Relaxed surfaces of Nb3Mn3ZnSiGe (P-6)

Miller indices refer to the conventional cell with roughly a = 6.7 Å, c = 3.6 Å. A slab's termination, or an adsorbate's site, needn't be the most stable one. Unless it was free, the lattice is the bulk crystal's, which may come from another functional.

A (11-21) slab (5 Ge, 15 Mn, 15 Nb, 5 Si and 5 Zn atoms, net moment 39.3 μB), relaxed in r2SCAN with the first 15 atoms held:
45
Lattice="7.5485 0 0 -1.2257 7.4483 0 0 0 25.7406" pbc="T T F"
Zn 2.549 3.002 11.044
Mn 4.117 4.891 11.03
Si 6.323 1.52 12.261
Ge 0.473 6.486 12.261
Nb 3.054 7.281 12.44
Nb 6.688 4.141 12.485
Mn 4.158 2.63 12.86
Mn 1.92 4.488 12.894
Nb 1.301 1.588 13.076
Zn 4.248 5.004 13.479
Mn 5.816 6.892 13.466
Ge 3.398 1.039 14.697
Si 0.473 3.522 14.697
Nb 5.979 1.834 14.876
Nb 0.839 6.143 14.921
Ge 4.638 2.46 7.309
Si 1.675 4.957 7.38
Nb 3.362 0.072 7.788
Nb -0.409 3.315 7.785
Mn 6.058 0.443 8.016
Mn -0.501 6.044 7.968
Nb 4.198 5.008 8.289
Zn 0.887 1.018 8.374
Mn 2.467 2.916 8.546
Ge 6.312 4.497 9.898
Si 3.411 6.962 9.893
Nb 1.361 5.276 10.049
Nb 4.984 2.138 10.075
Mn 2.415 0.619 10.353
Mn 0.223 2.442 10.376
Nb 5.956 7.071 10.61
Mn 5.84 4.628 15.385
Mn 3.633 6.487 15.411
Nb 3.018 3.607 15.486
Zn 6.025 7.088 15.839
Mn 1.267 1.534 16.082
Nb 0.168 3.787 17.231
Nb 3.681 0.737 17.265
Si 2.122 5.574 17.297
Ge 5.166 2.985 17.383
Nb 4.698 5.57 17.654
Mn 6.47 0.882 17.799
Mn -0.121 6.527 17.771
Mn 2.767 3.32 18.168
Zn 1.235 1.453 18.671

A (10-10) slab (2 Ge, 6 Mn, 6 Nb, 2 Si and 2 Zn atoms, net moment 16.2 μB), relaxed in r2SCAN with the first 7 atoms held:
18
Lattice="3.5813 0 0 0 6.6449 0 0 0 24.8217" pbc="T T F"
Nb 1.791 4.678 10.726
Ge 0 0 11.226
Mn 0 2.506 11.677
Zn 1.791 3.322 13.145
Nb 1.791 0.55 13.18
Mn 0 5.002 13.171
Mn 0 2.46 14.585
Zn 1.791 0.042 7.142
Mn 0 1.814 7.457
Nb 1.791 3.871 7.61
Mn 0 5.793 8.711
Si 0 3.349 9.386
Nb 1.791 1.407 9.733
Si 0 6.641 15.041
Nb 1.791 4.74 15.556
Nb 1.791 1.39 16.371
Ge 0 3.306 17.048
Mn 0 5.934 17.468

A (20-21) slab (5 Ge, 15 Mn, 15 Nb, 5 Si and 5 Zn atoms, net moment 38.6 μB), relaxed in r2SCAN with the first 16 atoms held:
45
Lattice="6.6449 0 0 3.3224 9.1879 0 0 0 25.2267" pbc="T T F"
Mn 0.816 0.919 10.711
Mn 4.185 5.494 10.735
Zn 3.322 7.792 10.734
Nb 6.095 7.77 10.761
Nb 5.289 2.911 11.091
Si 6.645 5.195 11.108
Mn 8.288 9.171 11.876
Ge 3.322 3.993 12.603
Nb 8.55 6.299 12.592
Nb 2.773 1.374 13.004
Zn 6.645 1.396 12.977
Mn 7.461 3.711 12.954
Mn 4.185 8.286 12.978
Nb 5.289 5.703 13.334
Si 6.645 7.986 13.351
Mn 4.966 2.775 14.119
Mn 1.628 3.502 7.496
Ge 6.66 7.605 7.969
Nb 1.952 0.73 8.313
Zn 3.381 5.031 8.335
Mn 4.097 2.671 8.459
Mn 4.178 7.395 8.464
Nb 6.084 4.972 8.647
Si 6.537 2.321 8.757
Nb 5.2 0.082 8.972
Mn 8.27 6.388 9.529
Nb 1.879 3.535 10.32
Ge 3.331 1.224 10.433
Ge 3.304 6.775 14.806
Nb 8.572 9.1 14.804
Nb 2.752 4.155 15.203
Zn 6.646 4.24 15.212
Mn 0.826 1.883 15.273
Mn 7.414 6.611 15.392
Si 3.318 1.568 15.516
Nb 5.256 8.473 15.589
Mn 4.899 5.515 16.386
Nb 5.152 2.669 16.953
Ge 6.625 0.387 17.273
Nb 2.666 6.93 17.307
Mn 4.102 0.055 17.351
Mn 7.514 4.648 17.496
Nb 1.97 2.159 17.579
Zn 6.39 7.009 17.762
Si 3.323 4.367 17.89

A (11-20) slab (8 Ge, 24 Mn, 24 Nb, 8 Si and 8 Zn atoms, net moment 63.5 μB), relaxed in r2SCAN with the first 28 atoms held:
72
Lattice="7.1625 0 0 0 11.5093 0 0 0 28.0083" pbc="T T F"
Zn 1.791 0 12.068
Zn 5.372 0 12.068
Ge 0 3.836 12.068
Ge 3.581 3.836 12.068
Si 0 7.673 12.068
Si 3.581 7.673 12.068
Mn 0 1.441 12.931
Mn 3.581 1.441 12.931
Mn 0 10.042 12.884
Mn 3.581 10.042 12.884
Mn 0 5.781 13.711
Mn 3.581 5.781 13.711
Nb 1.791 3.336 14.035
Nb 5.372 3.336 14.035
Nb 1.791 8.138 13.973
Nb 5.372 8.138 13.973
Nb 1.791 0.035 14.841
Nb 5.372 0.035 14.841
Si 0 1.918 15.391
Si 3.581 1.918 15.391
Zn 1.791 5.755 15.391
Zn 5.372 5.755 15.391
Ge 0 9.591 15.391
Ge 3.581 9.591 15.391
Mn 0 4.287 16.207
Mn 3.581 4.287 16.207
Mn 0 7.195 16.253
Mn 3.581 7.195 16.253
Nb 5.372 3.495 7.814
Zn 1.791 8.143 7.825
Nb 1.791 5.259 8.415
Nb 5.372 0.126 8.477
Nb 1.791 11.488 8.48
Zn 5.372 6.166 8.592
Si 0.089 2.001 8.723
Si 3.492 2.001 8.723
Ge 3.667 9.536 8.652
Ge 7.076 9.536 8.652
Mn 3.836 4.333 9.59
Mn 6.908 4.333 9.59
Mn 0.316 7.081 9.61
Mn 3.266 7.081 9.61
Mn 3.586 0.032 10.361
Mn 7.158 0.032 10.361
Nb 5.372 2.345 10.728
Nb 1.791 2.472 10.662
Nb 5.372 9.021 10.673
Nb 1.791 9.116 10.767
Nb 1.791 5.752 11.532
Nb 5.372 5.813 11.471
Mn 0.119 0.01 17.129
Mn 3.462 0.01 17.129
Nb 1.791 2.39 17.307
Nb 5.372 2.433 17.299
Nb 1.791 9.086 17.348
Nb 5.372 9.112 17.342
Nb 1.791 5.79 18.108
Nb 5.372 5.781 18.157
Si 3.587 7.654 18.631
Si 7.156 7.654 18.631
Zn 5.372 0.186 18.779
Ge 3.582 3.885 18.783
Ge 7.161 3.885 18.783
Zn 1.791 11.151 19.127
Mn 0.218 1.513 19.548
Mn 3.363 1.513 19.548
Mn 3.88 9.924 19.613
Mn 6.864 9.924 19.613
Mn 0.226 5.917 20.426
Mn 3.355 5.917 20.426
Nb 1.791 8.214 20.386
Nb 5.372 7.954 20.469
